Relaxed crystal structures

Hf2ON2 (P1), relaxed in r2SCAN+rVV10:
{"group": "P1", "cell": {"a": 8.662, "b": 8.679, "c": 8.687, "alpha": 109.31, "beta": 109.46, "gamma": 109.39}, "sites": [["Hf", "1a", 0, 0, 0], ["Hf", "1a", 0.0011, 0.4947, 0.5058], ["Hf", "1a", 0.0414, 0.2892, 0.8242], ["Hf", "1a", 0.2155, 0.2552, 0.5467], ["Hf", "1a", 0.2512, 0.0456, 0.7925], ["Hf", "1a", 0.2642, 0.543, 0.2954], ["Hf", "1a", 0.2832, 0.8254, 0.0489], ["Hf", "1a", 0.4671, 0.7843, 0.7496], ["Hf", "1a", 0.494, 0.0641, 0.5753], ["Hf", "1a", 0.5008, 0.571, 0.0818], ["Hf", "1a", 0.5312, 0.2799, 0.3179], ["Hf", "1a", 0.7157, 0.756, 0.5414], ["Hf", "1a", 0.7457, 0.0399, 0.2997], ["Hf", "1a", 0.7558, 0.5504, 0.8085], ["Hf", "1a", 0.7725, 0.3156, 0.0387], ["Hf", "1a", 0.9649, 0.7887, 0.2585], ["O", "1a", 0.005, 0.2644, 0.0662], ["O", "1a", 0.024, 0.5842, 0.3045], ["O", "1a", 0.1997, 0.7598, 0.7572], ["O", "1a", 0.483, 0.3136, 0.5555], ["O", "1a", 0.5206, 0.8016, 0.0176], ["O", "1a", 0.7844, 0.2987, 0.7786], ["O", "1a", 0.802, 0.5505, 0.5723], ["O", "1a", 0.9871, 0.0523, 0.2543], ["N", "1a", 0.0211, 0.7666, 0.0308], ["N", "1a", 0.2157, 0.9904, 0.5142], ["N", "1a", 0.2369, 0.5701, 0.053], ["N", "1a", 0.2586, 0.5013, 0.5276], ["N", "1a", 0.2843, 0.0832, 0.0631], ["N", "1a", 0.2983, 0.311, 0.8234], ["N", "1a", 0.4799, 0.492, 0.2837], ["N", "1a", 0.488, 0.8088, 0.5162], ["N", "1a", 0.5108, 0.0242, 0.3262], ["N", "1a", 0.5235, 0.0681, 0.8375], ["N", "1a", 0.7036, 0.5199, 0.0171], ["N", "1a", 0.7123, 0.7712, 0.8036], ["N", "1a", 0.7422, 0.2708, 0.2508], ["N", "1a", 0.7632, 0.8131, 0.3352], ["N", "1a", 0.9742, 0.2731, 0.5634], ["N", "1a", 0.9773, 0.0065, 0.7492]]}

AcThO2N (P-3m1), relaxed in r2SCAN+rVV10:
{"group": "P-3m1", "cell": {"a": 4.002, "c": 12.24}, "sites": [["Ac", "2d", "1/3", "2/3", 0.8662], ["O", "2d", "1/3", "2/3", 0.0744], ["Th", "2d", "1/3", "2/3", 0.3817], ["N", "2d", "1/3", "2/3", 0.5733], ["O", "2c", 0, 0, 0.2598]]}

CsPa3O2N4 (P-3m1), relaxed in r2SCAN+rVV10:
{"group": "P-3m1", "cell": {"a": 3.759, "c": 12.873}, "sites": [["Cs", "1b", 0, 0, 0.5], ["Pa", "1a", 0, 0, 0], ["Pa", "2d", "1/3", "2/3", 0.2364], ["N", "2d", "1/3", "2/3", 0.0672], ["N", "2c", 0, 0, 0.1931], ["O", "2d", "2/3", "1/3", 0.3294]]}

CsThPa2O3N3 (C2/m), relaxed in r2SCAN+rVV10:
{"group": "C2/m", "cell": {"a": 6.499, "b": 11.203, "c": 10.154, "beta": 101.89}, "sites": [["Cs", "4h", 0, 0.1679, 0.5], ["Th", "4i", 0.7171, 0, 0.1595], ["Pa", "8j", 0.7151, 0.3336, 0.1513], ["N", "4i", 0.3495, 0, 0.084], ["N", "8j", 0.3648, 0.3282, 0.0813], ["O", "4i", 0.0929, 0, 0.2657], ["O", "8j", 0.0866, 0.3229, 0.2665]]}

CsPa3O2N4 (P-3m1), relaxed in r2SCAN:
{"group": "P-3m1", "cell": {"a": 3.768, "c": 12.966}, "sites": [["Cs", "1b", 0, 0, 0.5], ["Pa", "1a", 0, 0, 0], ["Pa", "2d", "1/3", "2/3", 0.2351], ["N", "2d", "1/3", "2/3", 0.0669], ["N", "2c", 0, 0, 0.1922], ["O", "2d", "2/3", "1/3", 0.3281]]}

CsPa3O2N4 (P4/mmm), relaxed in r2SCAN+rVV10:
{"group": "P4/mmm", "cell": {"a": 3.956, "c": 12.215}, "sites": [["Cs", "1d", 0.5, 0.5, 0.5], ["Pa", "1c", 0.5, 0.5, 0], ["Pa", "2g", 0, 0, 0.2001], ["N", "4i", 0, 0.5, 0.1128], ["O", "2g", 0, 0, 0.3607]]}

KThPa2O3N3 (C2/m), relaxed in r2SCAN+rVV10:
{"group": "C2/m", "cell": {"a": 6.498, "b": 11.175, "c": 9.422, "beta": 102.53}, "sites": [["K", "4h", 0, 0.1704, 0.5], ["Th", "4i", 0.7204, 0, 0.1729], ["Pa", "8j", 0.7175, 0.3335, 0.1636], ["N", "4i", 0.3516, 0, 0.0921], ["N", "8j", 0.3664, 0.3283, 0.0876], ["O", "4i", 0.0935, 0, 0.2884], ["O", "8j", 0.0974, 0.3202, 0.2889]]}

CsPaN2 (R-3m), relaxed in r2SCAN+rVV10:
{"group": "R-3m", "cell": {"a": 3.615, "c": 21.056}, "sites": [["Cs", "3a", 0, 0, 0], ["Pa", "3b", 0, 0, 0.5], ["N", "6c", 0, 0, 0.2149]]}

CsPa3O2N4 (C2/m), relaxed in r2SCAN+rVV10:
{"group": "C2/m", "cell": {"a": 6.39, "b": 11.065, "c": 10.273, "beta": 102.48}, "sites": [["Cs", "4h", 0, 0.1677, 0.5], ["Pa", "4i", 0.7243, 0, 0.1534], ["Pa", "8j", 0.7177, 0.3357, 0.1533], ["N", "4i", 0.3652, 0, 0.0819], ["N", "8j", 0.3596, 0.3323, 0.0798], ["N", "4i", 0.0828, 0, 0.2535], ["O", "8j", 0.0945, 0.3297, 0.2618]]}

CsPa3O2N4 (C2/m), relaxed in r2SCAN+rVV10:
{"group": "C2/m", "cell": {"a": 19.063, "b": 3.705, "c": 10.997, "beta": 113.47}, "sites": [["Cs", "4i", 0.3561, 0, 0.4994], ["Pa", "4i", 0.1492, 0, 0.157], ["Pa", "4i", 0.4781, 0, 0.1491], ["Pa", "4i", 0.8115, 0, 0.1519], ["N", "4i", 0.9076, 0, 0.0797], ["N", "4i", 0.2413, 0, 0.0791], ["N", "4i", 0.5735, 0, 0.0813], ["N", "4i", 0.7281, 0, 0.2581], ["O", "4i", 0.0585, 0, 0.2589], ["O", "4i", 0.3933, 0, 0.2549]]}

CsPa3O2N4 (P21/m), relaxed in r2SCAN+rVV10:
{"group": "P2_1/m", "cell": {"a": 6.472, "b": 3.732, "c": 13.135, "beta": 89.99}, "sites": [["Cs", "2e", 0.253, 0.25, 0.4996], ["Pa", "2e", 0.2583, 0.25, 0.0001], ["Pa", "2e", 0.9216, 0.25, 0.7605], ["Pa", "2e", 0.5878, 0.25, 0.2345], ["O", "2e", 0.9201, 0.25, 0.939], ["N", "2e", 0.5858, 0.25, 0.0605], ["N", "2e", 0.2507, 0.25, 0.8177], ["N", "2e", 0.2506, 0.25, 0.1834], ["O", "2e", 0.5829, 0.25, 0.6763], ["N", "2e", 0.9149, 0.25, 0.3183]]}

CsPa3O2N4 (P-3m1), relaxed in r2SCAN+rVV10:
{"group": "P-3m1", "cell": {"a": 3.733, "c": 13.284}, "sites": [["Cs", "1b", 0, 0, 0.5], ["Pa", "1a", 0, 0, 0], ["Pa", "2d", "1/3", "2/3", 0.2377], ["O", "2d", "1/3", "2/3", 0.0533], ["N", "2c", 0, 0, 0.1719], ["N", "2d", "2/3", "1/3", 0.3126]]}

CsPa3O2N4 (C2/c), relaxed in r2SCAN+rVV10:
{"group": "A2/a", "cell": {"a": 6.397, "b": 11.033, "c": 20.348, "beta": 95.62}, "sites": [["Cs", "4e", 0.75, 0.104, 0], ["Cs", "4e", 0.25, 0.3137, 0], ["N", "8f", 0.4648, 0.0864, 0.1222], ["O", "8f", 0.4566, 0.4189, 0.1231], ["O", "8f", 0.4637, 0.7471, 0.1201], ["Pa", "8f", 0.1501, 0.0815, 0.1723], ["Pa", "8f", 0.1381, 0.4172, 0.1756], ["Pa", "8f", 0.1407, 0.7523, 0.174], ["N", "8f", 0.8284, 0.0847, 0.2103], ["N", "8f", 0.8155, 0.4167, 0.2098], ["N", "8f", 0.8198, 0.7472, 0.2103]]}

CsPa3O2N4 (P21/c), relaxed in r2SCAN+rVV10:
{"group": "P2_1/a", "cell": {"a": 6.471, "b": 7.46, "c": 13.141, "beta": 89.99}, "sites": [["Cs", "4e", 0.251, 0.1263, 0.5031], ["Pa", "4e", 0.2447, 0.1256, -0.0014], ["Pa", "4e", 0.5867, 0.1293, 0.2401], ["Pa", "4e", 0.582, 0.6192, 0.2341], ["O", "4e", 0.5814, 0.1222, 0.0614], ["N", "4e", 0.5856, 0.6264, 0.0602], ["N", "4e", 0.2527, 0.1268, 0.1812], ["N", "4e", 0.2485, 0.6245, 0.1848], ["N", "4e", 0.9226, 0.1265, 0.3183], ["O", "4e", 0.9134, 0.6207, 0.3243]]}
